Relaxed structures from a DFT study of these cases:
- tricarbonyl(2,3-dimethylbutadiene)ruthenium adsorbed on bare Ru(0001)
- the reaction Ru(dmbd)(CO)3 → Ru(dmbd)(CO)2* + CO* (Ru(dmbd)(CO)3 = tricarbonyl(2,3-dimethylbutadiene)ruthenium) on bare Ru(0001)
- the reaction Ru(dmbd)(CO)3 → C9H9O3Ru* + H* (by C-H scission; Ru(dmbd)(CO)3 = tricarbonyl(2,3-dimethylbutadiene)ruthenium) on bare Ru(0001)

They can include metastable forms and reference structures, such as a clean host or a free molecule. Learned potentials proposed many of the starting structures, and made any amorphous part.

A slab (C9H10O3Ru65), relaxed in r2SCAN+rVV10 with the first 32 atoms held:
87
Lattice="10.788 0 0 -5.394 9.3427 0 0 0 27.5" pbc="T T F"
Ru 0 1.557 6
Ru 2.697 1.557 6
Ru 5.394 1.557 6
Ru 8.091 1.557 6
Ru -1.348 3.893 6
Ru 1.348 3.893 6
Ru 4.045 3.893 6
Ru 6.743 3.893 6
Ru -2.697 6.228 6
Ru 0 6.228 6
Ru 2.697 6.228 6
Ru 5.394 6.228 6
Ru -4.045 8.564 6
Ru -1.348 8.564 6
Ru 1.348 8.564 6
Ru 4.045 8.564 6
Ru 1.348 0.779 8.126
Ru 4.045 0.779 8.126
Ru 6.743 0.779 8.126
Ru 9.44 0.779 8.126
Ru 0 3.114 8.126
Ru 2.697 3.114 8.126
Ru 5.394 3.114 8.126
Ru 8.091 3.114 8.126
Ru -1.348 5.45 8.126
Ru 1.348 5.45 8.126
Ru 4.045 5.45 8.126
Ru 6.743 5.45 8.126
Ru -2.697 7.786 8.126
Ru 0 7.786 8.126
Ru 2.697 7.786 8.126
Ru 5.394 7.786 8.126
Ru -0.009 1.556 10.242
Ru 2.71 1.552 10.246
Ru 5.398 6.197 10.217
Ru -4.034 8.563 10.225
Ru -1.362 8.558 10.223
Ru 4.031 8.563 10.244
Ru 5.395 1.562 10.26
Ru 8.096 1.552 10.258
Ru -1.35 3.889 10.27
Ru 1.343 3.897 10.253
Ru 4.037 3.894 10.263
Ru 6.739 3.89 10.256
Ru 0.001 6.228 10.255
Ru 2.69 6.223 10.251
Ru -2.711 6.264 10.277
Ru 1.354 8.562 10.254
Ru 1.369 0.79 12.312
Ru 4.04 0.796 12.318
Ru 6.78 0.798 12.295
Ru 0 3.147 12.326
Ru 2.702 3.117 12.284
Ru 5.393 3.098 12.297
Ru 8.047 3.121 12.288
Ru -1.37 5.44 12.3
Ru 1.353 5.45 12.288
Ru 4.028 5.418 12.33
Ru 6.746 5.41 12.282
Ru 5.35 7.727 12.279
Ru 0.01 7.784 12.319
Ru 2.644 7.802 12.291
Ru 9.41 0.745 12.41
Ru -2.725 7.817 12.541
C 0.036 1.448 13.834
C -1.294 8.411 14.072
C 4.969 7.075 14.156
H -0.245 7.955 14.215
H 4.167 0.127 14.406
O -0.023 2.553 14.417
H -1.119 5.796 14.366
O 4.442 6.096 14.617
Ru -4.94 8.861 14.555
C -2.295 7.599 14.768
H -2.745 5.482 15.057
C -1.9 6.172 15.066
H 2.615 0.97 15.263
C -3.226 8.209 15.748
C 2.003 0.283 15.835
H -1.415 6.093 16.048
C 4.654 9.069 15.967
H 6.746 6.42 16.689
H 1.653 0.688 16.777
O 3.88 9.227 16.804
C -3.596 7.378 16.956
H -2.71 7.176 17.568
H -4.311 7.918 17.574

A slab (C9H10O3Ru65), relaxed in r2SCAN+rVV10 with the first 32 atoms held:
87
Lattice="10.788 0 0 -5.394 9.3427 0 0 0 27.5" pbc="T T F"
Ru 0 1.557 6
Ru 2.697 1.557 6
Ru 5.394 1.557 6
Ru 8.091 1.557 6
Ru -1.348 3.893 6
Ru 1.348 3.893 6
Ru 4.045 3.893 6
Ru 6.743 3.893 6
Ru -2.697 6.228 6
Ru 0 6.228 6
Ru 2.697 6.228 6
Ru 5.394 6.228 6
Ru -4.045 8.564 6
Ru -1.348 8.564 6
Ru 1.348 8.564 6
Ru 4.045 8.564 6
Ru 1.348 0.779 8.126
Ru 4.045 0.779 8.126
Ru 6.743 0.779 8.126
Ru 9.44 0.779 8.126
Ru 0 3.114 8.126
Ru 2.697 3.114 8.126
Ru 5.394 3.114 8.126
Ru 8.091 3.114 8.126
Ru -1.348 5.45 8.126
Ru 1.348 5.45 8.126
Ru 4.045 5.45 8.126
Ru 6.743 5.45 8.126
Ru -2.697 7.786 8.126
Ru 0 7.786 8.126
Ru 2.697 7.786 8.126
Ru 5.394 7.786 8.126
Ru -0.009 1.564 10.245
Ru 8.094 1.565 10.245
Ru 1.352 3.892 10.248
Ru 6.736 3.89 10.249
Ru 2.688 6.231 10.248
Ru 5.398 6.231 10.247
Ru -4.044 8.559 10.247
Ru 1.344 8.56 10.248
Ru 4.044 8.565 10.222
Ru 2.717 1.569 10.256
Ru 5.368 1.569 10.257
Ru -1.351 3.894 10.251
Ru 4.044 3.864 10.268
Ru -2.7 6.23 10.253
Ru 0 6.229 10.253
Ru -1.35 8.577 10.258
Ru 1.285 0.753 12.292
Ru 6.797 0.753 12.295
Ru 9.434 0.781 12.272
Ru -0.033 3.14 12.288
Ru 8.118 3.14 12.289
Ru -1.351 5.45 12.295
Ru 1.313 5.458 12.29
Ru 4.042 5.515 12.301
Ru 6.774 5.462 12.287
Ru -0.007 7.747 12.291
Ru -2.695 7.75 12.291
Ru 2.692 7.787 12.273
Ru 5.393 7.788 12.271
Ru 4.041 0.707 12.529
Ru 2.663 3.141 12.464
Ru 5.423 3.15 12.468
C 5.564 1.328 13.939
C 2.495 1.398 13.929
C 4.108 4.165 13.98
O 6.592 0.803 14.414
O 1.465 0.876 14.406
O 4.097 5.32 14.433
Ru 4.049 2.365 14.731
H 6.473 2.917 16.145
H 1.656 3.077 16.13
C 5.41 2.999 16.348
C 2.721 3.089 16.338
H 3.117 4.049 16.645
H 5.075 3.983 16.654
H -0.343 9.017 16.718
H -2.547 9.091 16.717
C 4.739 1.818 16.776
C 3.308 1.865 16.772
H 6.523 0.636 16.881
H 1.448 0.81 16.887
C 5.476 0.573 17.165
C 2.489 0.675 17.166
H 5.422 0.459 18.253
H 2.541 0.558 18.253

A slab (C9H10O3Ru65), relaxed in r2SCAN+rVV10 with the first 32 atoms held:
87
Lattice="10.788 0 0 -5.394 9.3427 0 0 0 27.5" pbc="T T F"
Ru 0 1.557 6
Ru 2.697 1.557 6
Ru 5.394 1.557 6
Ru 8.091 1.557 6
Ru -1.348 3.893 6
Ru 1.348 3.893 6
Ru 4.045 3.893 6
Ru 6.743 3.893 6
Ru -2.697 6.228 6
Ru 0 6.228 6
Ru 2.697 6.228 6
Ru 5.394 6.228 6
Ru -4.045 8.564 6
Ru -1.348 8.564 6
Ru 1.348 8.564 6
Ru 4.045 8.564 6
Ru 1.348 0.779 8.126
Ru 4.045 0.779 8.126
Ru 6.743 0.779 8.126
Ru 9.44 0.779 8.126
Ru 0 3.114 8.126
Ru 2.697 3.114 8.126
Ru 5.394 3.114 8.126
Ru 8.091 3.114 8.126
Ru -1.348 5.45 8.126
Ru 1.348 5.45 8.126
Ru 4.045 5.45 8.126
Ru 6.743 5.45 8.126
Ru -2.697 7.786 8.126
Ru 0 7.786 8.126
Ru 2.697 7.786 8.126
Ru 5.394 7.786 8.126
Ru 2.69 1.555 10.249
Ru -1.357 3.896 10.247
Ru 1.355 3.896 10.245
Ru -2.703 6.224 10.247
Ru -0.002 6.23 10.222
Ru 2.696 6.222 10.244
Ru 5.393 6.236 10.249
Ru -1.347 8.57 10.247
Ru 1.341 8.572 10.247
Ru -0.006 1.534 10.257
Ru 5.392 1.558 10.253
Ru 8.098 1.553 10.257
Ru 4.043 3.894 10.252
Ru 6.741 3.896 10.253
Ru -4.075 8.582 10.27
Ru 4.064 8.58 10.255
Ru 4.07 0.805 12.288
Ru 6.71 0.805 12.292
Ru 2.728 3.129 12.288
Ru 5.39 3.117 12.296
Ru 8.051 3.133 12.291
Ru 0.001 3.182 12.295
Ru 4.047 5.414 12.287
Ru 6.729 5.421 12.289
Ru -1.355 5.453 12.273
Ru 1.346 5.45 12.27
Ru 2.639 7.75 12.292
Ru -2.647 7.757 12.302
Ru -0.003 7.79 12.273
Ru 1.388 0.797 12.47
Ru 9.375 0.817 12.526
Ru 5.397 7.746 12.466
C -0.111 1.821 13.938
C 3.81 8.464 13.927
C -3.779 8.488 13.981
O -0.055 2.974 14.412
O 2.84 7.837 14.404
O -2.782 7.904 14.434
Ru -5.37 9.334 14.731
H 4.849 6.905 16.13
H 1.693 1.83 16.15
C 5.383 7.825 16.341
C 1.238 0.866 16.354
H 1.926 0.09 16.669
H 7.928 0.23 16.674
H 8.953 2.194 16.698
H -4.377 7.696 16.658
C -0.124 0.867 16.773
C 4.606 8.942 16.767
H -0.275 3.002 16.874
H 2.773 7.839 16.897
C -0.847 2.122 17.154
C 3.163 8.821 17.151
H -0.984 2.132 18.241
H 3.077 8.957 18.234

A slab (C9H10O3Ru65), relaxed in r2SCAN+rVV10 with the first 32 atoms held:
87
Lattice="10.788 0 0 -5.394 9.3427 0 0 0 27.5" pbc="T T F"
Ru 0 1.557 6
Ru 2.697 1.557 6
Ru 5.394 1.557 6
Ru 8.091 1.557 6
Ru -1.348 3.893 6
Ru 1.348 3.893 6
Ru 4.045 3.893 6
Ru 6.743 3.893 6
Ru -2.697 6.228 6
Ru 0 6.228 6
Ru 2.697 6.228 6
Ru 5.394 6.228 6
Ru -4.045 8.564 6
Ru -1.348 8.564 6
Ru 1.348 8.564 6
Ru 4.045 8.564 6
Ru 1.348 0.779 8.126
Ru 4.045 0.779 8.126
Ru 6.743 0.779 8.126
Ru 9.44 0.779 8.126
Ru 0 3.114 8.126
Ru 2.697 3.114 8.126
Ru 5.394 3.114 8.126
Ru 8.091 3.114 8.126
Ru -1.348 5.45 8.126
Ru 1.348 5.45 8.126
Ru 4.045 5.45 8.126
Ru 6.743 5.45 8.126
Ru -2.697 7.786 8.126
Ru 0 7.786 8.126
Ru 2.697 7.786 8.126
Ru 5.394 7.786 8.126
Ru 2.697 1.564 10.204
Ru 5.385 1.556 10.247
Ru 1.336 3.889 10.245
Ru 4.061 3.894 10.219
Ru 5.39 6.23 10.25
Ru -4.044 8.54 10.239
Ru 1.336 8.571 10.248
Ru -0.01 1.56 10.257
Ru 8.086 1.56 10.267
Ru -1.329 3.887 10.273
Ru 6.749 3.893 10.261
Ru -2.7 6.219 10.258
Ru -0.013 6.243 10.259
Ru 2.691 6.236 10.252
Ru -1.355 8.591 10.264
Ru 4.035 8.567 10.254
Ru 1.275 0.715 12.328
Ru 6.711 0.775 12.301
Ru 9.375 0.768 12.338
Ru 5.405 3.121 12.296
Ru 8.085 3.135 12.305
Ru 2.748 3.154 12.3
Ru -1.375 5.444 12.295
Ru 6.729 5.431 12.298
Ru 1.328 5.511 12.319
Ru 4.069 5.461 12.276
Ru -2.712 7.727 12.335
Ru 5.364 7.736 12.276
Ru 0.016 7.806 12.296
Ru 2.684 7.783 12.283
Ru 0.002 3.111 12.431
Ru 3.998 0.856 12.474
C 1.523 3.821 13.836
C -2.219 9.32 13.97
C 0.258 0.973 14.065
O 1.443 4.921 14.42
O 9.971 0.628 14.525
Ru 1.956 1.923 14.563
O -2.417 8.302 14.596
H 4.425 3.11 15.483
C 3.417 2.975 15.862
H 5.033 0.863 16.036
H 2.916 3.889 16.152
H -0.23 2.217 16.333
C 0.825 2.464 16.327
C 3.12 1.722 16.463
H 1.044 3.504 16.537
C 1.737 1.428 16.699
C 4.221 0.753 16.757
H -3.558 8.613 16.848
H -1.495 9.058 16.765
H -5.182 9.302 16.966
C 1.259 0.111 17.229
H 4.625 0.993 17.746
H 1.332 0.106 18.321

A slab (C9H10O3Ru65), relaxed in r2SCAN+rVV10 with the first 32 atoms held:
87
Lattice="10.788 0 0 -5.394 9.3427 0 0 0 27.5" pbc="T T F"
Ru 0 1.557 6
Ru 2.697 1.557 6
Ru 5.394 1.557 6
Ru 8.091 1.557 6
Ru -1.348 3.893 6
Ru 1.348 3.893 6
Ru 4.045 3.893 6
Ru 6.743 3.893 6
Ru -2.697 6.228 6
Ru 0 6.228 6
Ru 2.697 6.228 6
Ru 5.394 6.228 6
Ru -4.045 8.564 6
Ru -1.348 8.564 6
Ru 1.348 8.564 6
Ru 4.045 8.564 6
Ru 1.348 0.779 8.126
Ru 4.045 0.779 8.126
Ru 6.743 0.779 8.126
Ru 9.44 0.779 8.126
Ru 0 3.114 8.126
Ru 2.697 3.114 8.126
Ru 5.394 3.114 8.126
Ru 8.091 3.114 8.126
Ru -1.348 5.45 8.126
Ru 1.348 5.45 8.126
Ru 4.045 5.45 8.126
Ru 6.743 5.45 8.126
Ru -2.697 7.786 8.126
Ru 0 7.786 8.126
Ru 2.697 7.786 8.126
Ru 5.394 7.786 8.126
Ru 2.676 1.561 10.219
Ru 5.395 1.566 10.228
Ru 1.342 3.886 10.246
Ru 4.054 3.889 10.242
Ru 2.692 6.233 10.249
Ru -1.354 8.543 10.223
Ru 4.047 8.563 10.247
Ru 0.004 1.556 10.26
Ru 8.092 1.564 10.254
Ru -1.353 3.89 10.266
Ru 6.734 3.891 10.251
Ru -2.697 6.229 10.251
Ru 0.004 6.226 10.261
Ru 5.391 6.225 10.259
Ru -4.053 8.583 10.268
Ru 1.348 8.558 10.251
Ru 4.043 0.762 12.297
Ru 6.785 0.807 12.289
Ru 8.062 3.139 12.301
Ru -1.35 5.43 12.298
Ru 1.329 5.441 12.289
Ru 4.043 5.498 12.321
Ru 6.78 5.469 12.287
Ru -2.739 7.77 12.287
Ru 0.003 7.761 12.322
Ru 2.707 7.804 12.289
Ru 5.396 7.776 12.295
Ru 9.385 0.749 12.358
Ru 1.384 0.78 12.427
Ru 2.699 3.102 12.364
Ru 5.432 3.091 12.399
Ru 0.004 3.166 12.37
C -0.044 1.523 13.726
C 4.065 3.82 13.856
C 4.673 0.109 14.102
O 4.12 4.944 14.404
O -0.245 8.405 14.498
Ru 3.886 1.918 14.576
O -0.204 1.577 14.912
H 1.498 2.754 15.832
H 6.319 2.456 15.958
C 5.256 2.593 16.124
C 2.555 2.759 16.064
H 4.964 3.615 16.333
H 2.965 3.726 16.334
H 1.261 0.494 16.47
C 3.109 1.555 16.589
H -2.72 8.776 16.596
H 6.251 0.203 16.728
C 4.538 1.487 16.66
C 2.243 0.379 16.924
H -0.662 8.697 17.033
C 5.265 0.29 17.183
H 2.109 0.322 18.01
H 5.408 0.427 18.26

A slab (C9H10O3Ru65), relaxed in r2SCAN+rVV10 with the first 32 atoms held:
87
Lattice="10.788 0 0 -5.394 9.3427 0 0 0 27.5" pbc="T T F"
Ru 0 1.557 6
Ru 2.697 1.557 6
Ru 5.394 1.557 6
Ru 8.091 1.557 6
Ru -1.348 3.893 6
Ru 1.348 3.893 6
Ru 4.045 3.893 6
Ru 6.743 3.893 6
Ru -2.697 6.228 6
Ru 0 6.228 6
Ru 2.697 6.228 6
Ru 5.394 6.228 6
Ru -4.045 8.564 6
Ru -1.348 8.564 6
Ru 1.348 8.564 6
Ru 4.045 8.564 6
Ru 1.348 0.779 8.126
Ru 4.045 0.779 8.126
Ru 6.743 0.779 8.126
Ru 9.44 0.779 8.126
Ru 0 3.114 8.126
Ru 2.697 3.114 8.126
Ru 5.394 3.114 8.126
Ru 8.091 3.114 8.126
Ru -1.348 5.45 8.126
Ru 1.348 5.45 8.126
Ru 4.045 5.45 8.126
Ru 6.743 5.45 8.126
Ru -2.697 7.786 8.126
Ru 0 7.786 8.126
Ru 2.697 7.786 8.126
Ru 5.394 7.786 8.126
Ru -0.007 1.554 10.249
Ru 2.697 1.562 10.24
Ru 5.393 1.563 10.236
Ru 1.338 3.892 10.236
Ru 4.051 3.903 10.229
Ru -2.695 6.22 10.25
Ru 0.001 6.224 10.249
Ru -1.35 8.55 10.239
Ru 8.088 1.552 10.261
Ru -1.356 3.895 10.259
Ru 6.729 3.886 10.26
Ru 2.693 6.225 10.254
Ru 5.393 6.237 10.253
Ru -4.05 8.58 10.259
Ru 1.348 8.57 10.255
Ru 4.05 8.572 10.256
Ru 4.033 0.741 12.331
Ru 6.774 0.776 12.336
Ru 9.436 0.756 12.302
Ru -0.041 3.128 12.324
Ru 8.106 3.128 12.291
Ru 6.725 5.409 12.29
Ru -1.359 5.46 12.285
Ru 1.348 5.49 12.287
Ru 4.053 5.481 12.299
Ru -2.7 7.735 12.322
Ru 0.02 7.751 12.28
Ru 2.695 7.787 12.294
Ru 5.354 7.785 12.297
Ru 1.358 0.759 12.441
Ru 2.702 3.159 12.371
Ru 5.357 3.18 12.385
C 5.137 1.69 13.793
C 1.628 2.998 14.005
C -3.091 9.212 14.04
O 6.161 1.224 14.364
O 0.592 3.474 14.462
O -3.095 8.067 14.489
Ru 3.033 1.621 14.645
H 5.039 0.065 15.958
C 4.07 0.47 16.219
H 0.657 1.96 16.207
C 1.638 1.525 16.349
H 5.217 3.631 16.395
C 4.018 1.839 16.613
H 6.139 2.135 16.575
H 3.219 4.504 16.555
H -2.032 9.091 16.601
H 1.636 0.494 16.68
C 2.704 2.406 16.686
H 1.486 4.167 16.693
C 5.241 2.66 16.89
C 2.477 3.85 17.013
H 5.306 2.84 17.968
H 2.541 3.986 18.097

A slab (C9H10O3Ru65), relaxed in r2SCAN+rVV10 with the first 32 atoms held:
87
Lattice="10.788 0 0 -5.394 9.3427 0 0 0 27.5" pbc="T T F"
Ru 0 1.557 6
Ru 2.697 1.557 6
Ru 5.394 1.557 6
Ru 8.091 1.557 6
Ru -1.348 3.893 6
Ru 1.348 3.893 6
Ru 4.045 3.893 6
Ru 6.743 3.893 6
Ru -2.697 6.228 6
Ru 0 6.228 6
Ru 2.697 6.228 6
Ru 5.394 6.228 6
Ru -4.045 8.564 6
Ru -1.348 8.564 6
Ru 1.348 8.564 6
Ru 4.045 8.564 6
Ru 1.348 0.779 8.126
Ru 4.045 0.779 8.126
Ru 6.743 0.779 8.126
Ru 9.44 0.779 8.126
Ru 0 3.114 8.126
Ru 2.697 3.114 8.126
Ru 5.394 3.114 8.126
Ru 8.091 3.114 8.126
Ru -1.348 5.45 8.126
Ru 1.348 5.45 8.126
Ru 4.045 5.45 8.126
Ru 6.743 5.45 8.126
Ru -2.697 7.786 8.126
Ru 0 7.786 8.126
Ru 2.697 7.786 8.126
Ru 5.394 7.786 8.126
Ru 2.693 1.549 10.243
Ru -0.001 1.561 10.237
Ru 8.081 1.56 10.234
Ru 1.33 3.911 10.241
Ru 4.049 3.907 10.237
Ru 0 6.228 10.248
Ru -4.057 8.569 10.243
Ru -1.349 8.561 10.245
Ru 1.349 8.57 10.249
Ru 4.051 8.562 10.241
Ru 5.395 1.553 10.261
Ru -1.341 3.892 10.264
Ru 6.742 3.898 10.265
Ru -2.701 6.222 10.253
Ru 2.689 6.225 10.256
Ru 5.404 6.237 10.257
Ru 4.072 0.798 12.324
Ru 6.73 0.767 12.3
Ru 2.741 3.126 12.309
Ru 5.373 3.121 12.303
Ru 8.087 3.139 12.296
Ru -1.371 5.448 12.297
Ru 6.736 5.431 12.293
Ru 4.071 5.478 12.291
Ru -2.713 7.754 12.324
Ru 0.028 7.776 12.293
Ru 2.673 7.755 12.298
Ru 5.36 7.768 12.293
Ru 1.387 0.793 12.376
Ru 9.428 0.778 12.439
Ru -0.046 3.098 12.36
Ru 1.342 5.492 12.405
C 1.401 3.908 13.674
C -3.027 9.325 14.063
C 9.484 0.77 14.305
Ru 2.851 1.787 14.531
O -3.027 8.157 14.458
O 1.337 3.551 14.853
H 6.568 2.162 15.005
H 6.119 0.446 15.114
H 4.916 3.823 15.146
O 9.519 0.767 15.46
C 6.054 1.415 15.616
C 4.223 3.159 15.653
H -0.772 8.384 15.826
C 4.647 1.839 15.898
H 3.483 3.657 16.269
C 3.691 0.905 16.427
H 6.603 1.329 16.561
C 2.367 1.355 16.628
C -1.296 8.828 16.674
H 1.611 0.612 16.854
H -2.158 8.207 16.905
H 2.147 2.355 16.981
H -0.614 8.806 17.53

A slab (C9H10O3Ru65), relaxed in r2SCAN+rVV10 with the first 32 atoms held:
87
Lattice="10.788 0 0 -5.394 9.3427 0 0 0 27.5" pbc="T T F"
Ru 0 1.557 6
Ru 2.697 1.557 6
Ru 5.394 1.557 6
Ru 8.091 1.557 6
Ru -1.348 3.893 6
Ru 1.348 3.893 6
Ru 4.045 3.893 6
Ru 6.743 3.893 6
Ru -2.697 6.228 6
Ru 0 6.228 6
Ru 2.697 6.228 6
Ru 5.394 6.228 6
Ru -4.045 8.564 6
Ru -1.348 8.564 6
Ru 1.348 8.564 6
Ru 4.045 8.564 6
Ru 1.348 0.779 8.126
Ru 4.045 0.779 8.126
Ru 6.743 0.779 8.126
Ru 9.44 0.779 8.126
Ru 0 3.114 8.126
Ru 2.697 3.114 8.126
Ru 5.394 3.114 8.126
Ru 8.091 3.114 8.126
Ru -1.348 5.45 8.126
Ru 1.348 5.45 8.126
Ru 4.045 5.45 8.126
Ru 6.743 5.45 8.126
Ru -2.697 7.786 8.126
Ru 0 7.786 8.126
Ru 2.697 7.786 8.126
Ru 5.394 7.786 8.126
Ru -0.01 1.563 10.243
Ru 5.392 6.192 10.213
Ru -4.037 8.563 10.224
Ru -1.347 8.557 10.215
Ru 1.343 8.565 10.247
Ru 4.033 8.568 10.233
Ru 2.708 1.564 10.255
Ru 5.4 1.551 10.26
Ru 8.101 1.562 10.257
Ru -1.354 3.888 10.266
Ru 1.343 3.895 10.254
Ru 4.045 3.897 10.251
Ru 6.729 3.899 10.264
Ru -0.001 6.241 10.252
Ru 2.693 6.226 10.259
Ru -2.708 6.254 10.279
Ru 1.371 0.782 12.301
Ru 4.053 0.8 12.33
Ru 6.792 0.811 12.295
Ru -0.006 3.137 12.329
Ru 5.39 3.08 12.301
Ru 8.046 3.137 12.293
Ru 2.722 3.156 12.285
Ru -1.385 5.437 12.303
Ru 1.367 5.441 12.31
Ru 2.668 7.805 12.311
Ru 5.374 7.787 12.252
Ru 9.418 0.715 12.405
Ru 4.01 5.425 12.392
Ru 6.764 5.422 12.37
Ru 0.015 7.789 12.404
Ru -2.741 7.813 12.453
H 1.316 7.015 13.431
C 5.37 6.272 13.662
C -1.277 8.482 13.817
C 0.056 1.323 13.854
H 4.228 0.256 14.142
H -1.056 5.893 14.345
O 0.001 2.456 14.391
Ru -4.856 8.791 14.562
C -2.128 7.757 14.727
O 5.518 6.553 14.86
H 2.627 1.136 14.952
C -1.767 6.333 15.076
H -2.642 5.69 15.179
C 2.106 0.477 15.636
C -3.004 8.434 15.717
H -1.206 6.297 16.018
C 4.754 9.158 15.952
H 1.747 0.97 16.532
O 9.38 0.071 16.767
H -3.708 6.739 16.884
C -3.26 7.723 17.024
H -2.322 7.591 17.574
H -3.931 8.315 17.645

A slab (C9H10O3Ru65), relaxed in r2SCAN+rVV10 with the first 32 atoms held:
87
Lattice="10.788 0 0 -5.394 9.3427 0 0 0 27.5" pbc="T T F"
Ru 0 1.557 6
Ru 2.697 1.557 6
Ru 5.394 1.557 6
Ru 8.091 1.557 6
Ru -1.348 3.893 6
Ru 1.348 3.893 6
Ru 4.045 3.893 6
Ru 6.743 3.893 6
Ru -2.697 6.228 6
Ru 0 6.228 6
Ru 2.697 6.228 6
Ru 5.394 6.228 6
Ru -4.045 8.564 6
Ru -1.348 8.564 6
Ru 1.348 8.564 6
Ru 4.045 8.564 6
Ru 1.348 0.779 8.126
Ru 4.045 0.779 8.126
Ru 6.743 0.779 8.126
Ru 9.44 0.779 8.126
Ru 0 3.114 8.126
Ru 2.697 3.114 8.126
Ru 5.394 3.114 8.126
Ru 8.091 3.114 8.126
Ru -1.348 5.45 8.126
Ru 1.348 5.45 8.126
Ru 4.045 5.45 8.126
Ru 6.743 5.45 8.126
Ru -2.697 7.786 8.126
Ru 0 7.786 8.126
Ru 2.697 7.786 8.126
Ru 5.394 7.786 8.126
Ru 0.003 1.561 10.238
Ru 8.069 1.564 10.243
Ru -2.69 6.229 10.247
Ru 0.002 6.224 10.227
Ru 5.387 6.211 10.221
Ru -1.346 8.57 10.243
Ru 1.366 8.567 10.241
Ru 4.047 8.557 10.238
Ru 2.681 1.553 10.275
Ru 5.387 1.551 10.256
Ru -1.349 3.899 10.259
Ru 1.354 3.898 10.268
Ru 4.039 3.888 10.258
Ru 6.736 3.897 10.253
Ru 2.689 6.241 10.258
Ru -4.054 8.58 10.25
Ru 4.059 0.817 12.3
Ru 6.736 0.793 12.3
Ru 9.385 0.828 12.336
Ru 2.714 3.122 12.305
Ru 5.387 3.118 12.303
Ru 8.045 3.144 12.277
Ru 0.007 3.167 12.33
Ru -1.365 5.441 12.281
Ru 4.035 5.447 12.295
Ru 6.731 5.431 12.28
Ru 1.368 5.461 12.296
Ru -2.674 7.77 12.303
Ru 2.749 7.817 12.344
Ru 5.383 7.75 12.311
Ru 1.35 0.77 12.446
Ru 0.021 7.784 12.426
C -4.021 8.567 13.919
C -0.603 1.649 14.035
C -0.133 7.671 14.284
O -3.027 8.018 14.424
O -0.432 2.781 14.478
Ru 4.969 9.073 14.539
O -0.272 7.585 15.426
H 4.698 6.336 15.472
H 2.433 6.931 15.736
C 5.042 7.285 15.868
H 1.936 8.583 16.118
H 6.051 7.278 16.259
C 4.053 8.188 16.333
C 0.457 0.475 16.396
H 0.756 1.517 16.418
C 2.617 7.782 16.393
H 7.957 1.204 16.494
C 9.869 0.189 16.625
H -4.158 9.116 16.665
H 9.334 2.246 16.869
C 8.902 1.26 17.034
H 2.368 7.473 17.414
H 8.679 1.164 18.102

A slab (C9H10O3Ru65), relaxed in r2SCAN+rVV10 with the first 32 atoms held:
87
Lattice="10.788 0 0 -5.394 9.3427 0 0 0 27.5" pbc="T T F"
Ru 0 1.557 6
Ru 2.697 1.557 6
Ru 5.394 1.557 6
Ru 8.091 1.557 6
Ru -1.348 3.893 6
Ru 1.348 3.893 6
Ru 4.045 3.893 6
Ru 6.743 3.893 6
Ru -2.697 6.228 6
Ru 0 6.228 6
Ru 2.697 6.228 6
Ru 5.394 6.228 6
Ru -4.045 8.564 6
Ru -1.348 8.564 6
Ru 1.348 8.564 6
Ru 4.045 8.564 6
Ru 1.348 0.779 8.126
Ru 4.045 0.779 8.126
Ru 6.743 0.779 8.126
Ru 9.44 0.779 8.126
Ru 0 3.114 8.126
Ru 2.697 3.114 8.126
Ru 5.394 3.114 8.126
Ru 8.091 3.114 8.126
Ru -1.348 5.45 8.126
Ru 1.348 5.45 8.126
Ru 4.045 5.45 8.126
Ru 6.743 5.45 8.126
Ru -2.697 7.786 8.126
Ru 0 7.786 8.126
Ru 2.697 7.786 8.126
Ru 5.394 7.786 8.126
Ru 2.693 1.554 10.226
Ru 5.398 1.558 10.23
Ru 1.344 3.899 10.242
Ru 4.04 3.896 10.246
Ru -2.711 6.218 10.247
Ru -0.003 6.232 10.237
Ru 2.689 6.224 10.248
Ru -1.359 8.578 10.241
Ru 4.049 8.566 10.25
Ru 0.004 1.551 10.269
Ru 8.09 1.552 10.266
Ru -1.342 3.901 10.264
Ru 6.736 3.891 10.255
Ru 5.395 6.235 10.257
Ru -4.056 8.567 10.262
Ru 1.338 8.565 10.255
Ru 6.729 0.769 12.295
Ru 9.393 0.786 12.311
Ru -0.08 3.109 12.347
Ru 5.389 3.117 12.297
Ru 8.082 3.125 12.3
Ru -1.376 5.438 12.283
Ru 6.728 5.431 12.294
Ru 4.065 5.466 12.293
Ru -2.695 7.737 12.312
Ru 0.028 7.771 12.285
Ru 2.685 7.766 12.297
Ru 5.358 7.753 12.299
Ru 4.037 0.815 12.394
Ru 2.74 3.098 12.358
Ru 1.335 5.507 12.387
Ru 1.281 0.761 12.498
C 1.415 3.96 13.652
C -2.139 9.266 14.021
C 0.623 0.862 14.332
O -2.185 8.093 14.419
Ru 2.617 1.66 14.664
O 1.301 3.63 14.834
O -0.301 0.679 15.049
H 4.944 3.421 15.074
H 6.242 1.516 15.221
C 4.129 2.981 15.641
H 0.125 9.29 15.597
C 5.622 0.977 15.94
C 4.311 1.678 16.135
H 3.455 3.695 16.097
H -1.365 8.338 16.721
C 3.194 1.003 16.757
C 1.966 1.673 16.806
H 6.159 0.956 16.895
H 1.892 2.745 16.93
H 1.086 1.112 17.094
H -3.057 8.442 17.213
C -2.089 8.941 17.26
H -1.784 8.978 18.311
